Relaxed crystal structures

Co3InN (Pm-3m), relaxed in PBE:
{"group": "Pm-3m", "cell": {"a": 3.848}, "sites": [["Co", "3c", 0, 0.5, 0.5], ["In", "1a", 0, 0, 0], ["N", "1b", 0.5, 0.5, 0.5]]}
